Relaxed structures: Pm-3m SrZrO3(100) on F-43m GaAs(100)

2 cells of SrZrO3(100) on 2 of GaAs(100), with [01-1] along [001]; the film is strained by −3.5% and −3.5% in the plane and +1.9% along its normal. The learned potential PET-MAD placed the film on the substrate, for up to three pairs of terminations. DFT then relaxed up to 6 Å on each side of the interface, with the rest of the substrate held and the rest of the film rigid, and the same atoms of each slab alone.

The interface (16 As, 16 Ga, 30 O, 10 Sr and 10 Zr atoms), relaxed in r2SCAN+rVV10:
82
Lattice="3.9949 3.9949 0 -3.9949 3.9949 0 0 0 56" pbc="T T F"
Ga -3.994 3.994 7.072
As -0.006 2.286 7.168
As -0.003 5.702 7.167
Ga 1.994 1.995 8.675
Ga 1.993 5.991 8.674
As -2 3.992 10.122
As 1.999 3.991 10.121
Ga 0 0 11.53
Ga 0 3.995 11.53
As 0 1.998 12.942
As 0 5.992 12.942
Ga -1.998 1.998 14.355
Ga 1.998 1.998 14.355
As -1.998 3.995 15.767
As 1.997 3.995 15.767
Ga 0 0 17.18
Ga 0 3.995 17.18
As 0 1.998 18.592
As 0 5.992 18.592
Ga -1.998 1.998 20.004
Ga 1.998 1.998 20.004
As -1.998 3.995 21.417
As 1.997 3.995 21.417
Ga 0 0.009 22.839
Ga 0 3.995 22.814
As 0 2.022 24.24
As 0 5.979 24.228
Ga -1.989 5.994 25.653
Ga 1.989 5.995 25.653
As -2.27 4.005 27.099
As 2.269 4.006 27.099
Ga 0 3.898 27.727
O 0 3.663 29.591
Zr -2.056 3.985 30.085
Zr 2.055 3.984 30.085
O -1.738 5.97 30.251
O 1.743 5.97 30.256
O 0 0.2 30.501
Sr -0.002 2.035 32.134
O -1.681 3.975 32.122
O 1.679 3.971 32.121
Sr 0 5.976 32.107
O -0.002 7.551 34.084
O -1.487 2.011 34.235
O 1.482 2.011 34.237
Zr -1.974 4.013 34.223
Zr 1.971 4.012 34.223
O -0.002 4.568 34.346
Sr -0.002 2.015 36.318
O -1.999 4.012 36.318
O 1.996 4.012 36.318
Sr -0.002 6.01 36.318
O -0.002 0.017 38.428
O -1.999 2.015 38.428
O 1.996 2.015 38.428
Zr -1.999 4.012 38.428
O -0.002 4.012 38.428
Zr 1.996 4.012 38.428
Sr -0.002 2.015 40.538
O -1.999 4.012 40.538
O 1.996 4.012 40.538
Sr -0.002 6.01 40.538
O -0.002 0.017 42.648
O -1.999 2.015 42.648
O 1.996 2.015 42.648
Zr -1.999 4.012 42.648
O -0.002 4.012 42.648
Zr 1.996 4.012 42.648
Sr -0.003 2.012 44.702
O -1.999 4.011 44.742
O 1.996 4.011 44.742
Sr -0.003 6.007 44.702
O 1.966 2.009 46.834
O -0.01 3.993 46.842
O 3.985 3.993 46.842
O 1.966 6.004 46.834
Zr -2.005 4.009 46.894
Zr 1.99 4.009 46.894
Sr -0.002 2.018 48.722
Sr -0.001 6.013 48.722
O -2.009 4.002 48.966
O 1.986 4.002 48.966

The strained slab of Pm-3m SrZrO3(100) alone (30 O, 10 Sr and 10 Zr atoms), relaxed in r2SCAN+rVV10:
50
Lattice="3.9949 3.9949 0 -3.9949 3.9949 0 0 0 32" pbc="T T F"
O -1.597 2.035 6.548
O 0.009 4.422 6.522
O 1.649 2.035 6.643
Zr -1.986 4.022 6.606
Zr 1.996 4.037 6.605
O 0.009 7.663 6.603
Sr -0.003 2.024 8.548
Sr -0.006 6.021 8.537
O -1.953 3.988 8.616
O 1.966 4.076 8.616
O -0.001 0.552 10.707
O -0.001 3.491 10.739
Zr -1.996 4.021 10.732
Zr 1.992 4.029 10.733
O -1.479 6.023 10.701
O 1.46 6.023 10.739
Sr -0.002 2.028 12.816
O -1.999 4.026 12.816
O 1.996 4.026 12.816
Sr -0.001 6.023 12.816
O -0.001 0.031 14.926
O -1.999 2.028 14.926
O 1.996 2.028 14.926
Zr -1.999 4.026 14.926
O -0.001 4.026 14.926
Zr 1.996 4.026 14.926
Sr -0.002 2.028 17.036
O -1.999 4.026 17.036
O 1.996 4.026 17.036
Sr -0.001 6.023 17.036
O -0.001 0.031 19.146
O -1.999 2.028 19.146
O 1.996 2.028 19.146
Zr -1.999 4.026 19.146
O -0.001 4.026 19.146
Zr 1.996 4.026 19.146
Sr -0.003 2.026 21.201
O -1.999 4.025 21.24
O 1.996 4.025 21.24
Sr -0.003 6.021 21.201
O -0.01 0.011 23.34
O 1.966 2.023 23.332
O -0.01 4.006 23.34
O 1.966 6.018 23.332
Zr -2.005 4.022 23.392
Zr 1.99 4.022 23.392
Sr -0.001 2.032 25.22
Sr -0.001 6.027 25.22
O -2.009 4.015 25.464
O 1.986 4.015 25.464

The interface (16 As, 16 Ga, 30 O, 10 Sr and 10 Zr atoms), relaxed in r2SCAN+rVV10:
82
Lattice="3.9949 3.9949 0 -3.9949 3.9949 0 0 0 56" pbc="T T F"
Ga -3.994 3.994 6.977
As -0.006 2.286 7.072
As -0.003 5.702 7.071
Ga 1.994 1.995 8.579
Ga 1.993 5.991 8.578
As -2 3.992 10.027
As 1.999 3.991 10.025
Ga 0 0 11.434
Ga 0 3.995 11.434
As 0 1.998 12.846
As 0 5.992 12.846
Ga -1.998 1.998 14.259
Ga 1.998 1.998 14.259
As -1.998 3.995 15.671
As 1.997 3.995 15.671
Ga 0 0 17.084
Ga 0 3.995 17.084
As 0 1.998 18.496
As 0 5.992 18.496
Ga -1.998 1.998 19.909
Ga 1.998 1.998 19.909
As -1.998 3.995 21.321
As 1.997 3.995 21.321
Ga -0.001 0.019 22.735
Ga 0.001 3.994 22.726
As -0.004 5.997 24.119
As 0.003 2.015 24.153
Ga 1.975 5.976 25.539
Ga -1.976 5.983 25.555
As -2.231 3.989 27.031
As 2.258 4.009 27.018
Ga 0.016 3.865 27.756
O 0.061 3.65 29.65
Sr -2.055 5.701 29.828
Sr 1.896 5.743 29.816
O -0.103 7.177 29.871
O -0.502 1.583 31.694
O -2.005 4.09 31.76
Zr -0.039 7.556 31.819
Zr -0.016 3.599 31.889
O 1.958 3.029 31.98
O 0.557 5.54 32.027
O -0.125 3.475 33.944
Sr -2.027 5.519 34.004
Sr 2.031 5.556 34.019
O 0.014 7.641 33.966
O -0.023 1.553 36.071
O -2.021 3.551 36.071
Zr -0.023 3.551 36.071
O 1.974 3.551 36.071
O -0.023 5.548 36.071
Zr -0.023 7.546 36.071
O -0.023 3.551 38.181
Sr -2.021 5.548 38.181
Sr 1.974 5.548 38.181
O -0.023 7.546 38.181
O -0.023 1.553 40.291
O -2.021 3.551 40.291
Zr -0.023 3.551 40.291
O 1.974 3.551 40.291
O -0.023 5.548 40.291
Zr -0.023 7.546 40.291
O -0.023 3.551 42.401
Sr -2.021 5.548 42.401
Sr 1.974 5.548 42.401
O -0.023 7.546 42.401
O 0.04 1.55 44.295
O 0.041 5.546 44.295
Zr -0.012 3.551 44.51
Zr -0.012 7.547 44.51
O -2.001 3.536 44.723
O 1.994 3.536 44.723
O -0.003 3.55 46.629
O -0.003 7.545 46.629
Sr -2.031 5.552 46.664
Sr 1.964 5.552 46.664
O -0.024 1.552 48.353
O -0.024 5.547 48.353
Zr -0.022 3.55 48.669
Zr -0.022 7.545 48.669
O -2.019 3.547 49.043
O 1.976 3.547 49.043

The strained slab of Pm-3m SrZrO3(100) alone (30 O, 10 Sr and 10 Zr atoms), relaxed in r2SCAN+rVV10:
50
Lattice="3.9949 3.9949 0 -3.9949 3.9949 0 0 0 33.6" pbc="T T F"
O 0.165 3.65 7.164
O -0.097 7.375 7.164
Sr 1.844 5.592 7.293
Sr -2.042 5.698 7.293
O -0.567 1.578 9.174
Zr -0.03 3.585 9.229
O -2.024 4.116 9.177
Zr -0.036 7.574 9.229
O 1.972 3.023 9.363
O 0.526 5.572 9.366
O -0.094 3.527 11.348
O 0.02 7.641 11.348
Sr -2.019 5.536 11.412
Sr 2.009 5.569 11.413
O -0.02 1.574 13.462
O -2.018 3.571 13.462
Zr -0.02 3.571 13.462
O 1.977 3.571 13.462
O -0.02 5.569 13.462
Zr -0.02 7.566 13.462
O -0.02 3.571 15.572
Sr -2.018 5.569 15.572
Sr 1.977 5.569 15.572
O -0.02 7.566 15.572
O -0.02 1.574 17.681
O -2.018 3.571 17.681
Zr -0.02 3.571 17.681
O 1.977 3.571 17.681
O -0.02 5.569 17.681
Zr -0.02 7.566 17.681
O -0.02 3.571 19.791
Sr -2.018 5.569 19.791
Sr 1.977 5.569 19.791
O -0.02 7.566 19.791
O 0.043 1.571 21.686
O 0.044 5.566 21.686
Zr -0.009 3.572 21.901
Zr -0.009 7.567 21.901
O -1.998 3.556 22.114
O 1.997 3.556 22.114
O 0 3.57 24.02
O 0 7.565 24.02
Sr -2.028 5.572 24.055
Sr 1.967 5.572 24.055
O -0.021 1.573 25.743
O -0.021 5.568 25.743
Zr -0.019 3.571 26.06
Zr -0.019 7.566 26.06
O -2.016 3.567 26.434
O 1.979 3.567 26.434

The interface (16 As, 16 Ga, 30 O, 10 Sr and 10 Zr atoms), relaxed in r2SCAN+rVV10:
82
Lattice="3.9949 3.9949 0 -3.9949 3.9949 0 0 0 60.48" pbc="T T F"
As 0.002 5.972 7.767
Ga -1.498 5.989 9.552
Ga 1.494 5.989 9.559
As -1.999 3.994 10.878
As 1.998 3.991 10.88
Ga 0 0.022 12.312
Ga -0.001 3.974 12.311
As 0 1.998 13.726
As 0 5.992 13.726
Ga -1.998 1.998 15.139
Ga 1.998 1.998 15.139
As -1.998 3.995 16.551
As 1.997 3.995 16.551
Ga 0 0 17.964
Ga 0 3.995 17.964
As 0 1.998 19.376
As 0 5.992 19.376
Ga -1.998 1.998 20.788
Ga 1.998 1.998 20.788
As -1.998 3.995 22.201
As 1.997 3.995 22.201
Ga 0 0 23.613
Ga 0 3.995 23.613
As 0.001 2.004 25.034
As 0 5.994 25.02
Ga -1.98 6.004 26.447
Ga 1.982 6.004 26.443
As -2.016 4.01 27.878
As 2.017 4.014 27.878
Ga 0.001 0.587 29.244
Ga 0.001 3.557 29.185
As 0.014 2.135 31.031
O 0.032 3.987 33.385
O 0.047 7.609 33.396
Sr -1.865 5.796 33.508
Sr 1.883 5.796 33.504
O -0.534 1.809 35.399
O 2.015 3.265 35.501
Zr 0.021 3.796 35.469
O -1.978 4.35 35.516
Zr 0.024 7.808 35.458
O 0.545 5.8 35.611
O 0.009 3.738 37.581
Sr -1.958 5.811 37.635
Sr 2.058 5.804 37.642
O -0.004 7.865 37.582
O 0.027 1.811 39.695
O -1.971 3.808 39.695
Zr 0.027 3.808 39.695
O 2.024 3.808 39.695
O 0.027 5.806 39.695
Zr 0.027 7.803 39.695
O 0.027 3.808 41.805
Sr -1.971 5.806 41.805
Sr 2.024 5.806 41.805
O 0.027 7.803 41.805
O 0.027 1.811 43.915
O -1.971 3.808 43.915
Zr 0.027 3.808 43.915
O 2.024 3.808 43.915
O 0.027 5.806 43.915
Zr 0.027 7.803 43.915
O 0.027 3.808 46.025
Sr -1.971 5.806 46.025
Sr 2.024 5.806 46.025
O 0.027 7.803 46.025
O 0.091 1.808 47.92
O 0.091 5.803 47.92
Zr 0.038 3.809 48.134
Zr 0.038 7.804 48.134
O -1.951 3.793 48.347
O 2.044 3.793 48.347
O 0.047 3.807 50.253
Sr -1.981 5.809 50.288
Sr 2.014 5.809 50.288
O 0.047 7.802 50.253
O 0.026 1.81 51.977
O 0.026 5.805 51.977
Zr 0.028 3.808 52.293
Zr 0.028 7.803 52.293
O -1.969 3.804 52.667
O 2.026 3.804 52.667
